Relaxed structures: Pm-3m BaZrO3(100) on I-42d ZnSnAs2(100)

4 cells of BaZrO3(100) on 1 of ZnSnAs2(100), with [011] along [010]; the film is strained by −1.3% and −1.4% in the plane and +0.9% along its normal. The learned potential PET-MAD placed the film on the substrate, for up to three pairs of terminations. DFT then relaxed up to 6 Å on each side of the interface, with the rest of the substrate held and the rest of the film rigid, and the same atoms of each slab alone.

The interface (32 As, 20 Ba, 60 O, 16 Sn, 16 Zn and 20 Zr atoms), relaxed in r2SCAN+rVV10:
164
Lattice="5.8506 0 0 0 11.709 0 0 0 57.6" pbc="T T F"
Sn 5.369 6.289 6.617
Zn 5.843 0.044 8.275
As 1.626 1.674 8.397
As 4.205 10.082 8.418
As 4.992 4.964 8.814
As 0.973 6.69 8.794
Sn 2.871 0.051 10.026
Zn 0.171 2.835 9.996
Zn 3.015 5.795 10.089
Sn 5.757 8.783 10.108
As 1.502 4.369 11.405
As 4.541 1.495 11.496
As 4.187 7.327 11.595
As 1.461 10.225 11.665
Zn 0 0 12.997
Sn 2.925 2.927 12.997
Sn 0 5.854 12.997
Zn 2.925 8.782 12.997
As 4.388 10.245 14.322
As 1.325 1.464 14.46
As 1.6 7.318 14.46
As 4.388 4.391 14.597
Sn 2.925 0 15.922
Zn 0 2.927 15.922
Zn 2.925 5.854 15.922
Sn 0 8.782 15.922
As 1.463 4.391 17.247
As 4.526 1.464 17.385
As 4.25 7.318 17.385
As 1.463 10.245 17.522
Zn 0 0 18.848
Sn 2.925 2.927 18.848
Sn 0 5.854 18.848
Zn 2.925 8.782 18.848
As 4.388 10.245 20.172
As 1.325 1.464 20.31
As 1.6 7.318 20.31
As 4.388 4.391 20.448
Sn 2.925 0 21.773
Zn 0 2.927 21.773
Zn 2.925 5.854 21.773
Sn 0 8.782 21.773
As 1.463 4.391 23.098
As 4.526 1.464 23.235
As 4.25 7.318 23.235
As 1.463 10.245 23.373
Zn 0 0 24.698
Sn 2.925 2.927 24.698
Sn 0 5.854 24.698
Zn 2.925 8.782 24.698
As 4.417 10.201 25.988
As 1.597 7.328 26.144
As 1.342 1.471 26.161
As 4.359 4.402 26.305
Zn 0.059 2.987 27.609
Sn 5.793 8.703 27.636
Sn 2.958 11.661 27.558
Zn 2.867 5.887 27.658
As 4.696 1.281 29.082
As 1.151 4.696 29.09
As 4.438 7.081 29.137
As 1.287 10.403 29.137
Sn 2.923 3.023 29.593
Zn 2.888 8.747 29.865
O 2.948 2.973 31.636
O 2.914 8.805 31.856
Zr 4.443 1.416 32.095
Zr 1.384 4.487 32.077
Zr 4.418 7.311 32.053
Zr 1.426 10.297 32.085
O 2.896 0.05 32.171
O 0.006 2.936 32.174
O 2.925 5.867 32.18
O 5.846 8.804 32.173
O 5.832 0.011 32.328
O 5.842 5.878 32.341
Ba 1.459 1.488 34.117
O 4.242 1.621 34.111
O 1.589 4.273 34.11
Ba 4.369 4.422 34.11
Ba 1.471 7.361 34.099
O 4.278 7.448 34.122
O 1.562 10.164 34.124
Ba 4.37 10.237 34.105
O 0.017 0.052 36.146
O 0.02 5.898 36.149
Zr 4.37 1.493 36.244
O 5.813 2.975 36.249
Zr 1.462 4.405 36.239
Zr 4.374 7.346 36.233
Zr 1.46 10.26 36.243
O 2.885 2.916 36.327
O 2.947 5.844 36.251
O 2.887 8.774 36.315
O 5.813 8.833 36.257
O 2.945 11.703 36.253
Ba 1.454 1.484 38.343
O 4.379 1.484 38.343
O 1.454 4.412 38.343
Ba 4.379 4.412 38.343
Ba 1.454 7.339 38.343
O 4.379 7.339 38.343
O 1.454 10.266 38.343
Ba 4.379 10.266 38.343
O 2.916 0.021 40.459
O 5.842 0.021 40.459
Zr 4.379 1.484 40.459
O 2.916 2.948 40.459
O 5.842 2.948 40.459
Zr 1.454 4.412 40.459
O 2.916 5.875 40.459
O 5.842 5.875 40.459
Zr 4.379 7.339 40.459
O 2.916 8.803 40.459
O 5.842 8.803 40.459
Zr 1.454 10.266 40.459
Ba 1.454 1.484 42.575
O 4.379 1.484 42.575
O 1.454 4.412 42.575
Ba 4.379 4.412 42.575
Ba 1.454 7.339 42.575
O 4.379 7.339 42.575
O 1.454 10.266 42.575
Ba 4.379 10.266 42.575
O 2.916 0.021 44.691
O 5.842 0.021 44.691
Zr 4.379 1.484 44.691
O 2.916 2.948 44.691
O 5.842 2.948 44.691
Zr 1.454 4.412 44.691
O 2.916 5.875 44.691
O 5.842 5.875 44.691
Zr 4.379 7.339 44.691
O 2.916 8.803 44.691
O 5.842 8.803 44.691
Zr 1.454 10.266 44.691
Ba 1.456 1.486 46.775
O 4.38 1.483 46.793
O 1.455 4.411 46.793
Ba 4.381 4.413 46.775
Ba 1.456 7.34 46.775
O 4.38 7.338 46.793
O 1.455 10.265 46.793
Ba 4.381 10.267 46.775
O 2.915 0.019 48.933
O 5.836 0.015 48.93
O 2.91 2.943 48.93
O 5.84 2.946 48.933
O 2.915 5.874 48.933
O 5.836 5.87 48.93
O 2.91 8.797 48.93
O 5.84 8.801 48.933
Zr 4.38 1.484 48.955
Zr 1.454 4.412 48.955
Zr 4.38 7.339 48.955
Zr 1.454 10.266 48.955
Ba 1.461 1.489 50.884
Ba 4.386 4.416 50.884
Ba 1.461 7.344 50.884
Ba 4.386 10.271 50.884
O 4.375 1.477 51.011
O 1.449 4.404 51.011
O 4.375 7.332 51.011
O 1.449 10.259 51.011

The strained slab of Pm-3m BaZrO3(100) alone (20 Ba, 60 O and 20 Zr atoms), relaxed in r2SCAN+rVV10:
100
Lattice="5.8506 0 0 0 11.709 0 0 0 32" pbc="T T F"
O 2.904 0.034 6.539
O 5.828 0.002 6.534
O 0.01 2.931 6.54
O 2.934 2.959 6.544
O 2.908 5.885 6.529
O 5.83 5.86 6.537
O 0.01 8.785 6.541
O 2.933 8.816 6.539
Zr 4.382 1.482 6.576
Zr 1.456 4.411 6.575
Zr 4.379 7.337 6.574
Zr 1.454 10.265 6.575
Ba 1.459 1.487 8.504
Ba 4.383 4.413 8.505
Ba 1.457 7.341 8.507
Ba 4.382 10.267 8.507
O 4.384 1.476 8.578
O 1.457 4.415 8.577
O 4.379 7.331 8.577
O 1.455 10.268 8.578
O 0.106 0.135 10.705
Zr 4.378 1.483 10.71
O 2.8 2.829 10.697
O 5.727 3.062 10.698
Zr 1.453 4.411 10.71
O 3.036 5.755 10.702
O 0.108 5.991 10.701
Zr 4.378 7.337 10.71
O 2.799 8.683 10.699
O 5.726 8.916 10.696
Zr 1.452 10.266 10.709
O 3.034 11.611 10.703
Ba 1.454 1.484 12.803
O 4.379 1.484 12.803
O 1.454 4.411 12.803
Ba 4.379 4.411 12.803
Ba 1.454 7.339 12.803
O 4.379 7.339 12.803
O 1.454 10.266 12.803
Ba 4.379 10.266 12.803
O 2.916 0.021 14.918
O 5.842 0.021 14.918
Zr 4.379 1.484 14.918
O 2.916 2.948 14.918
O 5.842 2.948 14.918
Zr 1.454 4.411 14.918
O 2.916 5.875 14.918
O 5.842 5.875 14.918
Zr 4.379 7.339 14.918
O 2.916 8.802 14.918
O 5.842 8.802 14.918
Zr 1.454 10.266 14.918
Ba 1.454 1.484 17.034
O 4.379 1.484 17.034
O 1.454 4.411 17.034
Ba 4.379 4.411 17.034
Ba 1.454 7.339 17.034
O 4.379 7.339 17.034
O 1.454 10.266 17.034
Ba 4.379 10.266 17.034
O 2.916 0.021 19.15
O 5.842 0.021 19.15
Zr 4.379 1.484 19.15
O 2.916 2.948 19.15
O 5.842 2.948 19.15
Zr 1.454 4.411 19.15
O 2.916 5.875 19.15
O 5.842 5.875 19.15
Zr 4.379 7.339 19.15
O 2.916 8.802 19.15
O 5.842 8.802 19.15
Zr 1.454 10.266 19.15
Ba 1.456 1.485 21.234
Ba 4.381 4.412 21.234
Ba 1.456 7.34 21.234
Ba 4.381 10.267 21.234
O 4.381 1.483 21.253
O 1.455 4.41 21.253
O 4.381 7.338 21.253
O 1.455 10.265 21.253
O 2.915 0.019 23.392
O 5.836 0.015 23.39
Zr 4.38 1.484 23.414
O 2.911 2.942 23.39
O 5.84 2.946 23.392
Zr 1.454 4.411 23.414
O 2.915 5.873 23.392
O 5.836 5.87 23.39
Zr 4.38 7.338 23.414
O 2.911 8.797 23.39
O 5.84 8.8 23.392
Zr 1.454 10.266 23.414
Ba 1.461 1.489 25.343
Ba 4.386 4.416 25.343
Ba 1.461 7.343 25.343
Ba 4.386 10.271 25.343
O 4.375 1.477 25.471
O 1.45 4.404 25.471
O 4.375 7.331 25.471
O 1.45 10.259 25.471

The interface (32 As, 20 Ba, 60 O, 16 Sn, 16 Zn and 20 Zr atoms), relaxed in r2SCAN+rVV10:
164
Lattice="5.8506 0 0 0 11.709 0 0 0 57.6" pbc="T T F"
Sn 5.369 6.289 6.634
Zn 5.843 0.044 8.292
As 1.626 1.674 8.413
As 4.205 10.082 8.435
As 4.992 4.964 8.831
As 0.973 6.69 8.811
Sn 2.871 0.051 10.043
Zn 0.171 2.835 10.013
Zn 3.015 5.795 10.105
Sn 5.757 8.783 10.124
As 1.502 4.369 11.421
As 4.541 1.495 11.513
As 4.187 7.327 11.612
As 1.461 10.225 11.682
Zn 0 0 13.013
Sn 2.925 2.927 13.013
Sn 0 5.854 13.013
Zn 2.925 8.782 13.013
As 4.388 10.245 14.338
As 1.325 1.464 14.476
As 1.6 7.318 14.476
As 4.388 4.391 14.614
Sn 2.925 0 15.939
Zn 0 2.927 15.939
Zn 2.925 5.854 15.939
Sn 0 8.782 15.939
As 1.463 4.391 17.264
As 4.526 1.464 17.401
As 4.25 7.318 17.401
As 1.463 10.245 17.539
Zn 0 0 18.864
Sn 2.925 2.927 18.864
Sn 0 5.854 18.864
Zn 2.925 8.782 18.864
As 4.388 10.245 20.189
As 1.325 1.464 20.327
As 1.6 7.318 20.327
As 4.388 4.391 20.464
Sn 2.925 0 21.789
Zn 0 2.927 21.789
Zn 2.925 5.854 21.789
Sn 0 8.782 21.789
As 1.463 4.391 23.114
As 4.526 1.464 23.252
As 4.25 7.318 23.252
As 1.463 10.245 23.39
Zn 0 0 24.715
Sn 2.925 2.927 24.715
Sn 0 5.854 24.715
Zn 2.925 8.782 24.715
As 4.418 10.215 25.971
As 1.319 1.478 26.167
As 1.608 7.311 26.172
As 4.365 4.403 26.332
Sn 2.942 11.658 27.526
Zn 0.042 2.973 27.637
Sn 5.801 8.731 27.614
Zn 2.91 5.892 27.699
As 4.637 1.239 29.132
As 1.18 4.656 29.148
As 4.482 7.147 29.181
As 1.316 10.409 29.156
Sn 2.864 2.939 29.767
Zn 2.908 8.765 29.987
O 2.923 2.91 31.841
O 2.857 8.757 31.98
Ba 5.781 8.765 32.036
Ba 5.79 2.979 32.086
O 5.596 5.702 32.146
Ba 2.882 5.876 32.062
O 5.679 11.489 32.122
Ba 2.891 11.631 32.077
O 1.223 1.599 34.014
O 4.115 1.238 34.112
O 1.576 4.496 34.077
Zr 5.764 5.811 34.103
O 1.206 7.447 34.072
Zr 5.777 11.65 34.082
Zr 2.854 2.875 34.175
O 4.48 4.116 34.186
O 4.102 7.082 34.187
Zr 2.849 8.734 34.151
O 4.483 9.983 34.192
O 1.589 10.374 34.168
O 2.806 2.843 36.23
Ba 5.771 2.856 36.286
Ba 2.841 5.804 36.286
O 5.784 5.777 36.278
O 2.812 8.703 36.255
Ba 5.772 8.722 36.279
Ba 2.853 11.627 36.285
O 5.772 11.673 36.273
O 1.378 1.395 38.375
O 4.303 1.395 38.375
Zr 2.84 2.859 38.375
O 1.378 4.323 38.375
O 4.303 4.323 38.375
Zr 5.766 5.786 38.375
O 1.378 7.25 38.375
O 4.303 7.25 38.375
Zr 2.84 8.713 38.375
O 1.378 10.177 38.375
O 4.303 10.177 38.375
Zr 5.766 11.641 38.375
O 2.84 2.859 40.491
Ba 5.766 2.859 40.491
Ba 2.84 5.786 40.491
O 5.766 5.786 40.491
O 2.84 8.713 40.491
Ba 5.766 8.713 40.491
Ba 2.84 11.641 40.491
O 5.766 11.641 40.491
O 1.378 1.395 42.607
O 4.303 1.395 42.607
Zr 2.84 2.859 42.607
O 1.378 4.323 42.607
O 4.303 4.323 42.607
Zr 5.766 5.786 42.607
O 1.378 7.25 42.607
O 4.303 7.25 42.607
Zr 2.84 8.713 42.607
O 1.378 10.177 42.607
O 4.303 10.177 42.607
Zr 5.766 11.641 42.607
O 2.84 2.859 44.722
Ba 5.766 2.859 44.722
Ba 2.84 5.786 44.722
O 5.766 5.786 44.722
O 2.84 8.713 44.722
Ba 5.766 8.713 44.722
Ba 2.84 11.641 44.722
O 5.766 11.641 44.722
O 1.381 1.392 46.823
O 4.304 1.395 46.821
Zr 2.838 2.858 46.815
O 1.378 4.322 46.821
O 4.306 4.319 46.823
Zr 5.764 5.785 46.815
O 1.381 7.247 46.823
O 4.304 7.249 46.821
Zr 2.838 8.713 46.815
O 1.378 10.176 46.821
O 4.306 10.174 46.823
Zr 5.764 11.64 46.815
O 2.843 2.857 48.946
O 5.769 5.784 48.946
O 2.843 8.711 48.946
O 5.769 11.638 48.946
Ba 5.766 2.86 49.01
Ba 2.84 5.787 49.01
Ba 5.766 8.714 49.01
Ba 2.84 11.642 49.01
Zr 2.84 2.858 50.947
Zr 5.765 5.785 50.947
Zr 2.84 8.713 50.947
Zr 5.765 11.64 50.947
O 1.382 1.391 50.984
O 4.304 1.393 50.979
O 1.379 4.32 50.979
O 4.307 4.318 50.984
O 1.382 7.245 50.984
O 4.304 7.247 50.979
O 1.379 10.175 50.979
O 4.307 10.173 50.984

The strained slab of Pm-3m BaZrO3(100) alone (20 Ba, 60 O and 20 Zr atoms), relaxed in r2SCAN+rVV10:
100
Lattice="5.8506 0 0 0 11.709 0 0 0 32" pbc="T T F"
O 2.852 2.883 6.535
O 5.765 5.766 6.535
O 2.852 8.738 6.534
O 5.765 11.623 6.535
Ba 5.758 2.869 6.611
Ba 2.837 5.779 6.611
Ba 5.757 8.722 6.61
Ba 2.836 11.638 6.611
O 4.078 1.171 8.607
O 1.153 1.623 8.601
Zr 2.841 2.861 8.591
O 4.53 4.099 8.625
O 1.605 4.55 8.621
Zr 5.765 5.787 8.589
O 4.079 7.026 8.606
O 1.153 7.477 8.6
Zr 2.84 8.716 8.588
O 4.531 9.953 8.624
O 1.605 10.405 8.621
Zr 5.766 11.641 8.589
O 2.84 2.857 10.744
O 5.768 5.795 10.744
O 2.84 8.71 10.744
O 5.768 11.648 10.745
Ba 5.77 2.859 10.787
Ba 2.843 5.786 10.788
Ba 5.769 8.713 10.788
Ba 2.844 11.64 10.788
O 1.38 1.397 12.861
O 4.305 1.397 12.861
Zr 2.842 2.86 12.861
O 1.38 4.324 12.861
O 4.305 4.324 12.861
Zr 5.768 5.788 12.861
O 1.38 7.251 12.861
O 4.305 7.251 12.861
Zr 2.842 8.715 12.861
O 1.38 10.178 12.861
O 4.305 10.178 12.861
Zr 5.768 11.642 12.861
O 2.842 2.86 14.977
Ba 5.768 2.86 14.977
Ba 2.842 5.788 14.977
O 5.768 5.788 14.977
O 2.842 8.715 14.977
Ba 5.768 8.715 14.977
Ba 2.842 11.642 14.977
O 5.768 11.642 14.977
O 1.38 1.397 17.092
O 4.305 1.397 17.092
Zr 2.842 2.86 17.092
O 1.38 4.324 17.092
O 4.305 4.324 17.092
Zr 5.768 5.788 17.092
O 1.38 7.251 17.092
O 4.305 7.251 17.092
Zr 2.842 8.715 17.092
O 1.38 10.178 17.092
O 4.305 10.178 17.092
Zr 5.768 11.642 17.092
O 2.842 2.86 19.208
Ba 5.768 2.86 19.208
Ba 2.842 5.788 19.208
O 5.768 5.788 19.208
O 2.842 8.715 19.208
Ba 5.768 8.715 19.208
Ba 2.842 11.642 19.208
O 5.768 11.642 19.208
O 1.383 1.393 21.309
O 4.306 1.396 21.307
Zr 2.84 2.86 21.3
O 1.38 4.323 21.307
O 4.308 4.321 21.309
Zr 5.766 5.787 21.3
O 1.383 7.248 21.309
O 4.306 7.25 21.307
Zr 2.84 8.714 21.3
O 1.38 10.178 21.307
O 4.308 10.175 21.309
Zr 5.766 11.641 21.3
O 2.845 2.858 23.431
O 5.771 5.785 23.431
O 2.845 8.712 23.431
O 5.771 11.64 23.431
Ba 5.768 2.861 23.496
Ba 2.842 5.789 23.496
Ba 5.768 8.716 23.496
Ba 2.842 11.643 23.496
Zr 2.841 2.859 25.432
Zr 5.767 5.787 25.432
Zr 2.841 8.714 25.432
Zr 5.767 11.641 25.432
O 1.384 1.392 25.469
O 4.306 1.394 25.464
O 1.381 4.322 25.464
O 4.309 4.319 25.469
O 1.384 7.247 25.469
O 4.306 7.249 25.464
O 1.381 10.176 25.464
O 4.309 10.174 25.469

The interface (32 As, 20 Ba, 60 O, 16 Sn, 16 Zn and 20 Zr atoms), relaxed in r2SCAN+rVV10:
164
Lattice="5.8506 0 0 0 11.709 0 0 0 60.48" pbc="T T F"
As 1.032 0.709 7.638
As 5.17 10.6 7.663
Sn 0.461 8.628 9.199
Sn 3.039 11.505 9.183
Zn 0.359 2.326 9.331
Zn 2.297 6.576 9.608
As 1.407 4.38 10.364
As 4.326 7.476 10.591
As 4.421 1.465 10.67
As 1.544 10.243 10.937
Zn 5.836 0.019 12.1
Sn 2.889 2.984 12.095
Sn 5.789 5.855 12.053
Zn 2.964 8.775 12.167
As 4.388 10.245 13.428
As 1.325 1.464 13.566
As 1.6 7.318 13.566
As 4.388 4.391 13.703
Sn 2.925 0 15.028
Zn 0 2.927 15.028
Zn 2.925 5.854 15.028
Sn 0 8.782 15.028
As 1.463 4.391 16.353
As 4.526 1.464 16.491
As 4.25 7.318 16.491
As 1.463 10.245 16.629
Zn 0 0 17.954
Sn 2.925 2.927 17.954
Sn 0 5.854 17.954
Zn 2.925 8.782 17.954
As 4.388 10.245 19.279
As 1.325 1.464 19.416
As 1.6 7.318 19.416
As 4.388 4.391 19.554
Sn 2.925 0 20.879
Zn 0 2.927 20.879
Zn 2.925 5.854 20.879
Sn 0 8.782 20.879
As 1.463 4.391 22.204
As 4.526 1.464 22.342
As 4.25 7.318 22.342
As 1.463 10.245 22.479
Zn 0 0 23.804
Sn 2.925 2.927 23.804
Sn 0 5.854 23.804
Zn 2.925 8.782 23.804
As 4.388 10.245 25.129
As 1.325 1.464 25.267
As 1.6 7.318 25.267
As 4.388 4.391 25.405
Zn 5.777 2.886 26.675
Zn 2.916 5.847 26.745
Sn 0.049 8.855 26.726
Sn 2.99 0.002 26.773
As 1.375 4.331 27.906
As 4.364 7.326 28.12
As 4.434 1.602 28.278
As 1.507 10.268 28.465
Zn 0.576 0.699 29.316
Zn 2.594 8.263 29.416
Sn 5.721 5.648 29.601
Sn 2.439 2.727 29.69
As 1.895 6.623 31.035
As 3.579 4.779 31.077
O 5.722 2.739 33.842
O 5.753 11.524 33.836
Zr 1.348 1.293 33.93
O 2.79 2.772 33.866
Zr 4.283 4.216 33.929
O 5.747 5.67 33.917
Zr 1.345 7.154 33.923
O 2.803 8.628 33.902
O 5.721 8.599 33.858
Zr 4.277 10.075 33.938
O 2.827 11.553 33.871
O 2.823 5.696 34.075
O 1.334 1.295 35.926
Ba 4.273 1.298 35.864
Ba 1.352 4.227 35.871
Ba 4.272 7.142 35.874
Ba 1.351 10.069 35.866
O 4.296 10.086 35.932
O 4.311 4.157 35.955
O 1.307 7.199 35.955
O 2.702 5.574 38.044
Zr 1.348 1.295 38.078
O 2.927 2.636 38.066
O 0.006 2.866 38.092
Zr 4.279 4.217 38.069
O 5.624 5.798 38.072
Zr 1.346 7.152 38.066
O 2.929 8.503 38.063
O 0.004 8.739 38.088
Zr 4.276 10.076 38.079
O 2.695 11.423 38.053
O 5.619 11.659 38.062
O 1.35 1.295 40.17
Ba 4.276 1.295 40.17
Ba 1.35 4.222 40.17
O 4.276 4.222 40.17
O 1.35 7.149 40.17
Ba 4.276 7.149 40.17
Ba 1.35 10.076 40.17
O 4.276 10.076 40.17
Zr 1.35 1.295 42.286
O 2.813 2.758 42.286
O 5.738 2.758 42.286
Zr 4.276 4.222 42.286
O 2.813 5.686 42.286
O 5.738 5.686 42.286
Zr 1.35 7.149 42.286
O 2.813 8.613 42.286
O 5.738 8.613 42.286
Zr 4.276 10.076 42.286
O 2.813 11.54 42.286
O 5.738 11.54 42.286
O 1.35 1.295 44.402
Ba 4.276 1.295 44.402
Ba 1.35 4.222 44.402
O 4.276 4.222 44.402
O 1.35 7.149 44.402
Ba 4.276 7.149 44.402
Ba 1.35 10.076 44.402
O 4.276 10.076 44.402
Zr 1.35 1.295 46.517
O 2.813 2.758 46.517
O 5.738 2.758 46.517
Zr 4.276 4.222 46.517
O 2.813 5.686 46.517
O 5.738 5.686 46.517
Zr 1.35 7.149 46.517
O 2.813 8.613 46.517
O 5.738 8.613 46.517
Zr 4.276 10.076 46.517
O 2.813 11.54 46.517
O 5.738 11.54 46.517
O 1.352 1.294 48.62
Ba 4.278 1.296 48.602
Ba 1.353 4.223 48.602
O 4.277 4.221 48.62
O 1.352 7.148 48.62
Ba 4.278 7.15 48.602
Ba 1.353 10.078 48.602
O 4.277 10.075 48.62
Zr 1.351 1.295 50.782
O 2.811 2.757 50.759
O 5.733 2.753 50.757
Zr 4.276 4.222 50.782
O 2.807 5.68 50.757
O 5.737 5.684 50.759
Zr 1.351 7.149 50.782
O 2.811 8.611 50.759
O 5.733 8.607 50.757
Zr 4.276 10.076 50.782
O 2.807 11.535 50.757
O 5.737 11.538 50.759
Ba 4.283 1.3 52.711
Ba 1.357 4.227 52.711
Ba 4.283 7.154 52.711
Ba 1.357 10.081 52.711
O 1.346 1.288 52.838
O 4.271 4.215 52.838
O 1.346 7.142 52.838
O 4.271 10.069 52.838
